Relaxed structures from a DFT study of the reaction Si-N + NH3 → Si-NH2 + H-N of one molecule with one Si-N bond in hydrogenated amorphous silicon carbonitride (SiCN:H) with 39% H (modelled as Si36N22C28H54)

They can include metastable forms, forms that only their symmetry keeps from distorting, and reference structures, such as a clean host or a free molecule. Many lattices were held, and may come from another functional. Learned potentials proposed many of the starting structures, and made any amorphous part.

A cell of the film with the gas or its products, at a minimum along the reaction's path (28 C, 57 H, 23 N and 36 Si atoms), relaxed in r2SCAN+rVV10:
144
Lattice="11.5693 0.2679 -0.4327 0.2692 11.4984 0.0281 -0.4302 0.0328 11.6362" pbc="T T T"
Si 4.491 1.39 -0.131
H 5.419 7.894 -0.129
C 7.788 11.121 0.183
H 8.179 3.452 0.34
Si 8.727 1.038 0.378
C 5.283 6.939 0.39
N 4.868 3.039 0.455
H 0.301 3.505 0.621
H 0.374 5.415 0.624
C 0.09 2.461 0.835
H 11.328 8.504 0.78
H 3.473 9.79 0.769
C 7.924 2.649 1.05
Si 3.32 3.725 1.01
Si 3.583 6.833 1.146
H 4.696 10.87 1.135
Si 1.673 1.555 1.249
H 10.927 2.751 1.207
H 6.057 6.862 1.16
C 0.642 8.886 1.187
C 4.962 0.306 1.298
Si 0.259 10.716 1.257
C 10.078 0.339 1.617
Si 6.183 3.13 1.62
Si 6.887 11.072 1.881
N 1.694 11.465 1.902
H 10.622 1.231 1.959
H 8.492 2.902 1.964
H 6.337 4.562 1.999
C 3.266 5.241 2.029
C 2.809 2.451 2.332
H 3.968 8.957 2.374
H 11.466 6.904 2.482
H 4.182 5.09 2.629
C 3.373 8.054 2.558
Si 4.218 1.291 2.666
Si 1.561 8.473 2.772
N 6.183 9.822 2.914
N 7.697 0.41 3.028
N 5.625 2.258 3.04
H 6.777 9.038 3.185
Si 9.59 11.298 3.29
C 0.813 6.919 3.444
H 9.53 9.81 3.353
Si 2.019 5.505 3.495
Si 2.025 11.355 3.582
H 5.53 6.779 3.747
N 1.364 9.802 3.88
C 3.556 0.115 3.969
Si 1.99 2.679 3.969
N 1.039 4.129 3.967
Si 6.777 1.467 4.062
Si 4.199 7.353 4.118
N 0.944 1.282 4.199
H 7.237 3.646 4.329
Si 5.241 10.4 4.313
H 0.539 7.051 4.5
N 7.625 2.792 4.727
H 10.655 5.727 4.739
N 3.234 5.937 4.722
H 1.079 9.519 4.805
Si 11.447 4.493 4.867
N 10.45 11.734 4.856
Si 11.282 1.592 4.963
N 10.402 3.092 4.972
H 5.354 4.427 5.072
C 5.814 0.403 5.23
C 4.62 8.838 5.237
H 9.486 8.653 5.296
Si 4.067 1.087 5.53
C 3.129 2.796 5.504
Si 3.962 4.561 5.572
H 8.45 5.601 5.661
H 3.715 9.153 5.78
Si 8.866 3.134 5.857
H 5.341 8.503 6.001
H 6.411 0.238 6.135
H 8.277 9.672 6.094
C 9.301 9.29 6.168
H 1.469 10.158 6.299
Si 10.585 10.637 6.295
H 0.732 8.536 6.385
C 8.582 4.873 6.469
N 0.832 4.221 6.75
C 0.729 9.542 6.83
N 0.643 1.459 6.865
Si 1.809 2.793 6.936
H 1.372 5.078 6.879
N 3.722 0.312 7.021
H 7.663 4.864 7.067
H 9.397 5.222 7.113
H 9.36 8.654 7.059
H 4.432 10.89 7.086
N 8.432 2.086 7.229
H 7.456 2.395 7.343
N 3.99 4.991 7.251
H 3.722 5.933 7.519
H 5.964 6.452 7.603
H 7.424 7.142 7.826
N 6.423 7.334 7.836
H 5.389 2.966 7.985
H 7.158 10.932 8.021
C 10.548 11.51 7.984
Si 0.244 0.853 8.42
H 2.813 8.663 8.391
Si 8.72 0.925 8.486
Si 4.213 3.767 8.452
Si 1.594 9.524 8.483
Si 3.208 0.806 8.569
C 2.718 2.642 8.553
H 11.181 5.04 8.821
H 0.69 6.093 8.771
H 6.177 7.546 8.803
N 7.667 11.332 8.807
C 1.969 11.285 8.967
H 9.18 8.644 9.235
H 10.807 6.73 9.258
H 5.49 1.155 9.389
Si 10.825 10.367 9.509
N 0.095 2.183 9.597
C 0.041 5.727 9.572
H 4.557 4.408 9.736
N 0.54 8.903 9.747
C 4.586 0.738 9.841
H 6.571 9.299 9.98
C 9.322 9.374 10.048
Si 1.69 2.713 10.123
H 8.422 2.671 10.145
H 5.093 11.178 10.059
C 8.902 1.684 10.241
Si 7.697 10.25 10.204
Si 10.703 1.848 10.508
H 3.495 9.486 10.715
Si 1.822 11.286 10.796
H 9.59 8.79 10.934
N 1.911 4.092 11.187
Si 0.966 5.553 11.167
C -0.043 11.306 11.159
H 6.261 0.198 11.308
C 2.223 1.399 11.327
H 5.004 6.161 11.303
Si 1.286 8.539 11.31
C 2.673 9.749 11.391
N 1.922 6.949 11.514

A cell of the film with the gas or its products, at a minimum along the reaction's path (28 C, 57 H, 23 N and 36 Si atoms), relaxed in r2SCAN+rVV10:
144
Lattice="11.5693 0.2679 -0.4327 0.2692 11.4984 0.0281 -0.4302 0.0328 11.6362" pbc="T T T"
H 5.408 7.87 -0.167
Si 4.488 1.38 -0.13
C 7.783 11.13 0.178
Si 8.73 1.042 0.379
H 8.189 3.457 0.354
C 5.271 6.924 0.368
N 4.87 3.029 0.454
H 0.313 3.508 0.628
H 0.375 5.4 0.612
C 0.097 2.463 0.838
H 11.322 8.505 0.784
H 3.469 9.781 0.763
Si 3.323 3.721 1.005
C 7.927 2.649 1.056
Si 3.577 6.83 1.139
H 6.054 6.849 1.131
H 4.689 10.862 1.14
Si 1.675 1.552 1.25
H 10.931 2.754 1.207
C 0.636 8.887 1.189
C 4.957 0.297 1.3
Si 0.257 10.717 1.256
C 10.079 0.342 1.618
Si 6.183 3.125 1.62
Si 6.885 11.07 1.878
N 1.694 11.462 1.903
H 10.624 1.234 1.959
H 8.489 2.897 1.976
H 6.332 4.557 2.001
C 3.267 5.237 2.023
C 2.812 2.448 2.332
H 3.973 8.952 2.371
H 11.472 6.897 2.479
H 4.184 5.088 2.621
C 3.375 8.05 2.554
Si 4.218 1.287 2.667
Si 1.562 8.47 2.769
N 6.183 9.817 2.91
N 7.696 0.401 3.026
N 5.627 2.249 3.038
H 6.774 9.028 3.176
Si 9.591 11.299 3.288
C 0.818 6.914 3.44
H 9.541 9.811 3.357
Si 2.025 5.501 3.495
Si 2.023 11.353 3.583
H 5.538 6.778 3.738
N 1.367 9.797 3.882
C 3.556 0.109 3.971
Si 1.992 2.677 3.97
N 1.044 4.128 3.971
Si 6.779 1.46 4.059
Si 4.199 7.336 4.109
N 0.942 1.281 4.198
Si 5.244 10.398 4.307
H 7.207 3.635 4.352
H 0.544 7.046 4.497
N 7.634 2.783 4.714
N 3.244 5.927 4.714
H 10.675 5.738 4.756
H 1.096 9.508 4.809
Si 11.463 4.502 4.881
N 10.441 11.746 4.857
Si 11.281 1.599 4.964
N 10.408 3.105 4.981
H 5.348 4.425 5.004
C 5.816 0.398 5.229
C 4.633 8.825 5.232
H 9.447 8.653 5.333
Si 4.067 1.08 5.531
C 3.131 2.789 5.504
Si 3.978 4.545 5.569
H 8.478 5.605 5.583
Si 8.865 3.147 5.848
H 3.739 9.122 5.801
H 5.369 8.479 5.973
H 8.245 9.768 6.011
H 6.419 0.233 6.13
C 9.241 9.335 6.164
H 1.434 10.16 6.301
Si 10.563 10.649 6.296
C 8.543 4.896 6.417
H 0.701 8.536 6.38
N 0.852 4.223 6.758
C 0.698 9.539 6.831
N 0.643 1.459 6.864
Si 1.817 2.788 6.937
H 7.574 4.899 6.934
H 1.404 5.071 6.906
N 3.708 0.293 7.014
H 9.307 5.256 7.115
H 9.221 8.743 7.087
H 4.351 10.842 7.052
N 8.439 2.13 7.247
N 4.03 4.939 7.245
H 7.478 2.473 7.392
H 4.497 5.825 7.48
H 6.943 7.073 7.474
H 5.413 2.825 8.004
C 10.538 11.523 7.984
N 6.157 7.042 8.124
H 7.028 11.1 8.054
Si 0.242 0.856 8.419
Si 4.263 3.7 8.421
H 2.791 8.657 8.382
Si 8.722 0.952 8.486
C 2.732 2.625 8.546
H 6.055 7.98 8.512
Si 1.575 9.517 8.48
Si 3.204 0.786 8.567
H 11.244 5.031 8.764
H 0.677 6.168 8.782
N 7.665 11.36 8.802
H 6.459 6.457 8.903
C 1.958 11.277 8.964
H 9.17 8.647 9.248
H 10.766 6.673 9.268
H 5.485 1.119 9.398
Si 10.815 10.377 9.509
N 0.103 2.186 9.595
C 0.044 5.728 9.558
H 4.65 4.336 9.699
N 0.522 8.904 9.748
C 4.577 0.709 9.846
H 6.551 9.332 9.951
C 9.305 9.394 10.046
Si 1.704 2.71 10.117
H 5.071 11.15 10.082
C 8.91 1.697 10.246
H 8.429 2.684 10.155
Si 7.684 10.276 10.189
Si 10.711 1.857 10.509
H 3.482 9.474 10.708
Si 1.818 11.283 10.794
H 9.566 8.829 10.947
N 1.919 4.09 11.179
Si 0.966 5.548 11.155
C -0.045 11.31 11.159
H 6.258 0.218 11.314
C 2.223 1.394 11.326
H 4.973 6.135 11.29
Si 1.274 8.536 11.308
C 2.664 9.743 11.386
N 1.91 6.948 11.515

A cell of the film with the gas or its products, at a minimum along the reaction's path (28 C, 57 H, 23 N and 36 Si atoms), relaxed in r2SCAN+rVV10:
144
Lattice="11.5693 0.2679 -0.4327 0.2692 11.4984 0.0281 -0.4302 0.0328 11.6362" pbc="T T T"
C 7.806 11.138 0.033
Si 8.788 1.021 0.222
H 8.263 3.44 0.204
N 4.925 2.994 0.276
H 3.52 9.584 0.484
H 0.318 3.503 0.567
C 0.133 2.445 0.716
H 11.461 8.465 0.681
H 0.556 5.381 0.791
C 7.998 2.626 0.899
Si 3.409 3.744 0.861
H 6.954 6.275 0.955
C 0.763 8.852 0.979
H 4.686 10.838 1.038
Si 1.727 1.549 1.1
H 10.97 2.687 1.088
Si 0.336 10.683 1.088
C 4.976 0.27 1.163
Si 6.247 3.084 1.435
Si 4.565 6.732 1.449
C 10.138 0.294 1.452
H 6.655 7.922 1.494
C 6.442 6.868 1.718
H 10.695 1.181 1.784
H 8.538 2.877 1.83
H 6.401 4.495 1.817
Si 6.921 11.094 1.758
N 1.755 11.457 1.753
C 3.586 5.201 1.98
C 2.865 2.464 2.172
H 4.233 8.985 2.367
Si 4.269 1.303 2.518
C 3.679 8.043 2.463
Si 1.803 8.439 2.508
H 4.301 4.711 2.673
H 0.105 6.644 2.662
H 6.879 6.631 2.687
N 7.752 0.444 2.873
N 5.686 2.252 2.872
N 6.265 9.881 2.877
Si 9.637 11.324 3.137
C 1.007 6.93 3.207
H 6.944 9.197 3.221
Si 2.187 5.527 3.346
H 9.569 9.839 3.252
Si 2.109 11.355 3.427
N 1.579 9.739 3.674
C 3.624 0.17 3.846
Si 2.06 2.695 3.819
N 1.155 4.17 3.812
Si 6.845 1.507 3.916
N 1.011 1.29 4.047
H 7.353 3.685 4.092
H 5.633 6.873 4.177
Si 4.26 7.43 4.208
Si 5.302 10.486 4.242
H 0.709 7.105 4.251
N 7.709 2.84 4.539
H 10.784 5.814 4.555
H 1.473 9.371 4.609
N 10.202 0.322 4.658
N 3.283 5.988 4.667
Si 11.334 1.655 4.796
N 10.48 3.176 4.8
H 5.396 4.449 4.902
C 5.881 0.492 5.125
Si -0.02 4.299 5.138
H 9.397 8.725 5.214
C 4.593 8.993 5.251
Si 4.123 1.157 5.402
C 3.181 2.841 5.375
H 8.569 5.676 5.373
Si 4.029 4.588 5.469
Si 8.931 3.224 5.679
H 3.684 9.388 5.723
H 8.223 9.914 5.804
H 6.469 0.363 6.04
C 9.196 9.45 6.008
H 1.364 10.274 6.041
H 0.656 8.631 6.128
H 5.274 8.697 6.064
Si 10.555 10.726 6.123
C 8.628 4.983 6.219
N 0.902 4.293 6.614
C 0.681 9.623 6.601
N 0.678 1.526 6.712
H 7.668 5.029 6.749
Si 1.854 2.846 6.806
H 1.448 5.145 6.764
N 3.768 0.354 6.873
H 9.405 5.345 6.902
H 4.473 10.932 6.93
H 9.118 8.902 6.952
N 8.485 2.234 7.102
N 4.085 4.972 7.148
H 7.552 2.636 7.271
H 4.065 5.944 7.438
C 10.547 11.602 7.807
H 5.452 2.898 7.903
H 7.082 11.126 7.881
H 2.751 8.676 8.147
Si 1.554 9.568 8.242
Si 0.269 0.903 8.26
Si 8.742 1.023 8.322
Si 4.289 3.737 8.334
Si 3.228 0.814 8.418
C 2.765 2.657 8.423
N 7.683 11.427 8.644
H -0.19 4.985 8.825
C 1.978 11.304 8.779
H 9.213 8.66 9.14
H 5.51 1.108 9.247
H 10.524 6.495 9.325
Si 10.807 10.442 9.314
C 10.995 5.504 9.388
N 0.146 2.2 9.464
N 0.465 8.976 9.473
H 4.646 4.378 9.615
H 10.229 4.767 9.644
C 4.601 0.696 9.691
H 6.571 9.361 9.744
C 9.321 9.452 9.897
H 5.088 11.13 9.899
Si 1.741 2.705 9.999
H 8.478 2.702 10.043
Si 7.694 10.313 10.018
C 8.954 1.712 10.098
Si 10.758 1.859 10.37
H 3.482 9.429 10.396
Si 1.852 11.247 10.614
H 9.602 8.944 10.827
N 1.616 6.849 10.861
H 2.667 6.755 10.852
H 4.666 5.959 10.964
H 4.783 7.594 10.959
Si 1.228 8.483 10.99
C -0.004 11.309 11.001
N 1.933 4.076 11.082
Si 0.782 5.402 11.081
C 2.68 9.639 11.113
H 6.283 0.247 11.191
C 2.258 1.357 11.174
N 4.228 6.815 11.312
Si 4.086 1.374 11.354

A cell of the film after the reaction (28 C, 57 H, 23 N and 36 Si atoms), relaxed in r2SCAN+rVV10:
144
Lattice="11.5693 0.2679 -0.4327 0.2692 11.4984 0.0281 -0.4302 0.0328 11.6362" pbc="T T T"
C 7.804 11.135 0.032
Si 8.788 1.017 0.22
H 8.263 3.436 0.201
N 4.923 2.99 0.273
H 3.524 9.583 0.479
H 0.316 3.502 0.565
C 0.131 2.443 0.714
H 11.466 8.461 0.677
H 0.552 5.384 0.784
C 7.997 2.622 0.896
Si 3.408 3.743 0.858
H 6.957 6.289 0.953
C 0.767 8.849 0.976
H 4.684 10.835 1.039
Si 1.726 1.548 1.098
H 10.969 2.685 1.087
Si 0.336 10.68 1.086
C 4.974 0.268 1.162
C 10.137 0.29 1.449
Si 6.246 3.081 1.43
Si 4.568 6.73 1.456
H 6.667 7.902 1.591
C 6.443 6.838 1.746
H 10.695 1.178 1.781
H 8.536 2.873 1.827
H 6.4 4.491 1.808
Si 6.921 11.094 1.757
N 1.754 11.456 1.751
C 3.583 5.2 1.978
C 2.864 2.463 2.17
H 4.236 8.985 2.368
Si 4.268 1.303 2.516
C 3.681 8.043 2.467
Si 1.805 8.439 2.507
H 4.298 4.708 2.67
H 6.868 6.536 2.702
H 0.106 6.644 2.659
N 7.752 0.443 2.872
N 5.686 2.251 2.869
N 6.267 9.882 2.881
Si 9.637 11.323 3.135
C 1.008 6.93 3.205
H 6.959 9.217 3.237
Si 2.187 5.526 3.344
H 9.567 9.838 3.252
Si 2.108 11.355 3.425
N 1.579 9.738 3.672
C 3.623 0.171 3.845
Si 2.059 2.695 3.817
N 1.154 4.17 3.81
Si 6.845 1.506 3.913
N 1.011 1.29 4.045
H 7.35 3.684 4.094
H 5.635 6.883 4.188
H 0.71 7.105 4.249
Si 4.26 7.433 4.213
Si 5.3 10.488 4.243
N 7.708 2.838 4.537
H 10.782 5.814 4.553
H 1.475 9.37 4.607
N 10.202 0.321 4.656
N 3.285 5.988 4.665
Si 11.333 1.654 4.795
N 10.479 3.175 4.798
H 5.397 4.449 4.903
C 5.88 0.493 5.124
Si -0.021 4.298 5.136
H 9.396 8.722 5.212
C 4.587 8.998 5.254
Si 4.122 1.158 5.4
C 3.18 2.841 5.373
H 8.562 5.672 5.367
Si 4.029 4.588 5.468
Si 8.931 3.223 5.678
H 3.677 9.395 5.722
H 8.222 9.911 5.806
H 6.468 0.365 6.04
C 9.196 9.448 6.006
H 1.363 10.274 6.038
H 0.657 8.63 6.125
H 5.266 8.703 6.07
Si 10.555 10.724 6.121
C 8.626 4.982 6.216
N 0.901 4.294 6.612
C 0.681 9.622 6.599
N 0.678 1.526 6.71
H 7.668 5.027 6.749
Si 1.853 2.847 6.805
H 1.447 5.145 6.762
N 3.768 0.356 6.871
H 9.405 5.348 6.894
H 4.473 10.934 6.929
H 9.121 8.899 6.951
N 8.487 2.235 7.103
N 4.08 4.972 7.147
H 7.561 2.649 7.283
H 4.072 5.945 7.434
C 10.546 11.599 7.805
H 5.456 2.909 7.929
H 7.077 11.127 7.882
H 2.752 8.677 8.143
Si 1.554 9.568 8.239
Si 0.267 0.903 8.258
Si 8.742 1.02 8.32
Si 4.283 3.745 8.341
Si 3.227 0.815 8.417
C 2.764 2.657 8.422
N 7.683 11.423 8.642
H -0.184 4.981 8.818
C 1.978 11.303 8.777
H 9.213 8.657 9.14
H 5.509 1.107 9.247
H 10.533 6.499 9.31
Si 10.807 10.439 9.312
C 11 5.506 9.379
N 0.144 2.199 9.463
N 0.466 8.974 9.471
H 4.622 4.399 9.62
H 10.23 4.773 9.636
C 4.6 0.694 9.689
H 6.572 9.358 9.742
C 9.321 9.449 9.896
H 5.087 11.128 9.895
Si 1.738 2.704 9.997
H 8.476 2.698 10.041
Si 7.694 10.31 10.017
C 8.953 1.708 10.096
Si 10.756 1.857 10.369
H 3.482 9.436 10.388
Si 1.85 11.246 10.611
H 9.603 8.942 10.826
H 2.672 6.749 10.856
N 1.623 6.846 10.857
H 4.738 6.026 10.965
H 4.731 7.664 10.979
Si 1.232 8.48 10.986
C -0.005 11.307 10.999
N 1.93 4.074 11.081
Si 0.783 5.402 11.076
C 2.682 9.639 11.11
H 6.281 0.244 11.189
C 2.257 1.356 11.172
N 4.237 6.841 11.322
Si 4.084 1.371 11.352

A cell of the film after the gas was taken out (28 C, 54 H, 22 N and 36 Si atoms), relaxed in r2SCAN+rVV10:
140
Lattice="11.5693 0.2679 -0.4327 0.2692 11.4984 0.0281 -0.4302 0.0328 11.6362" pbc="T T T"
Si 4.488 1.382 -0.129
H 5.421 7.89 -0.131
C 7.781 11.116 0.174
H 8.178 3.446 0.342
Si 8.725 1.032 0.374
C 5.281 6.938 0.392
N 4.867 3.032 0.455
H 0.306 3.505 0.627
H 0.387 5.406 0.647
C 0.093 2.461 0.84
H 11.325 8.503 0.784
H 3.469 9.785 0.767
C 7.922 2.642 1.05
Si 3.321 3.721 1.009
Si 3.581 6.831 1.143
H 4.692 10.864 1.139
H 10.927 2.752 1.209
H 6.051 6.863 1.166
C 0.639 8.885 1.19
C 4.959 0.299 1.3
Si 1.673 1.552 1.252
Si 0.258 10.715 1.257
C 10.077 0.337 1.615
Si 6.182 3.125 1.619
Si 6.886 11.068 1.876
N 1.693 11.462 1.906
H 10.618 1.232 1.954
H 8.49 2.893 1.964
H 6.337 4.556 1.999
C 3.267 5.238 2.027
C 2.811 2.447 2.335
H 3.97 8.955 2.373
H 11.47 6.9 2.483
H 4.184 5.087 2.625
C 3.373 8.054 2.558
Si 4.218 1.286 2.668
Si 1.56 8.471 2.773
N 6.184 9.818 2.912
N 7.696 0.403 3.025
N 5.626 2.252 3.04
H 6.776 9.029 3.177
Si 9.591 11.298 3.288
C 0.816 6.916 3.445
H 9.538 9.81 3.355
Si 2.022 5.503 3.495
Si 2.023 11.353 3.586
H 5.536 6.774 3.731
N 1.366 9.798 3.885
C 3.557 0.108 3.974
Si 1.992 2.677 3.972
N 1.044 4.128 3.974
Si 6.78 1.464 4.059
Si 4.203 7.339 4.107
N 0.944 1.282 4.202
H 7.225 3.64 4.336
Si 5.248 10.4 4.309
H 0.541 7.047 4.501
N 7.63 2.787 4.721
H 10.669 5.735 4.749
N 3.242 5.933 4.717
H 1.075 9.515 4.808
Si 11.455 4.498 4.878
N 10.446 11.741 4.856
Si 11.281 1.598 4.965
N 10.404 3.1 4.979
H 5.352 4.428 5.039
C 5.817 0.4 5.23
C 4.653 8.82 5.237
H 9.444 8.67 5.308
Si 4.069 1.082 5.533
C 3.133 2.791 5.508
Si 3.969 4.551 5.568
H 8.477 5.607 5.611
H 3.775 9.117 5.831
Si 8.863 3.148 5.856
H 5.418 8.481 5.954
H 8.254 9.766 6.028
H 6.42 0.239 6.132
C 9.252 9.331 6.159
H 1.445 10.154 6.299
Si 10.569 10.645 6.296
C 8.568 4.895 6.438
H 0.708 8.532 6.386
N 0.842 4.222 6.757
C 0.707 9.538 6.832
N 0.644 1.459 6.866
Si 1.812 2.791 6.941
H 1.394 5.071 6.892
N 3.722 0.304 7.022
H 7.628 4.921 7.004
H 9.367 5.247 7.1
H 9.239 8.714 7.064
H 4.421 10.877 7.082
N 8.436 2.115 7.242
N 3.982 4.955 7.247
H 7.471 2.45 7.381
H 4.088 5.928 7.514
H 5.404 2.909 8.03
H 7.092 11.023 8.03
C 10.542 11.517 7.985
Si 0.241 0.855 8.421
H 2.799 8.662 8.381
Si 8.72 0.941 8.487
Si 4.229 3.74 8.451
Si 1.58 9.521 8.481
Si 3.205 0.795 8.571
C 2.724 2.631 8.554
H 11.167 5.027 8.841
H 0.656 6.096 8.787
N 7.665 11.35 8.803
C 1.962 11.281 8.966
H 9.184 8.637 9.248
H 10.775 6.709 9.289
H 5.486 1.132 9.396
Si 10.819 10.371 9.51
N 0.096 2.184 9.598
C 0.018 5.719 9.592
H 4.567 4.406 9.724
N 0.531 8.903 9.749
C 4.58 0.72 9.846
H 6.568 9.296 9.928
C 9.315 9.384 10.047
Si 1.693 2.711 10.124
H 5.078 11.16 10.073
C 8.905 1.689 10.244
H 8.425 2.676 10.152
Si 7.686 10.252 10.185
Si 10.706 1.851 10.511
H 3.489 9.478 10.714
Si 1.819 11.283 10.796
H 9.577 8.817 10.946
N 1.912 4.09 11.187
Si 0.962 5.548 11.175
C -0.044 11.306 11.16
H 6.256 0.202 11.308
C 2.221 1.395 11.329
H 5.007 6.16 11.307
Si 1.28 8.536 11.31
C 2.668 9.745 11.389
N 1.916 6.947 11.516
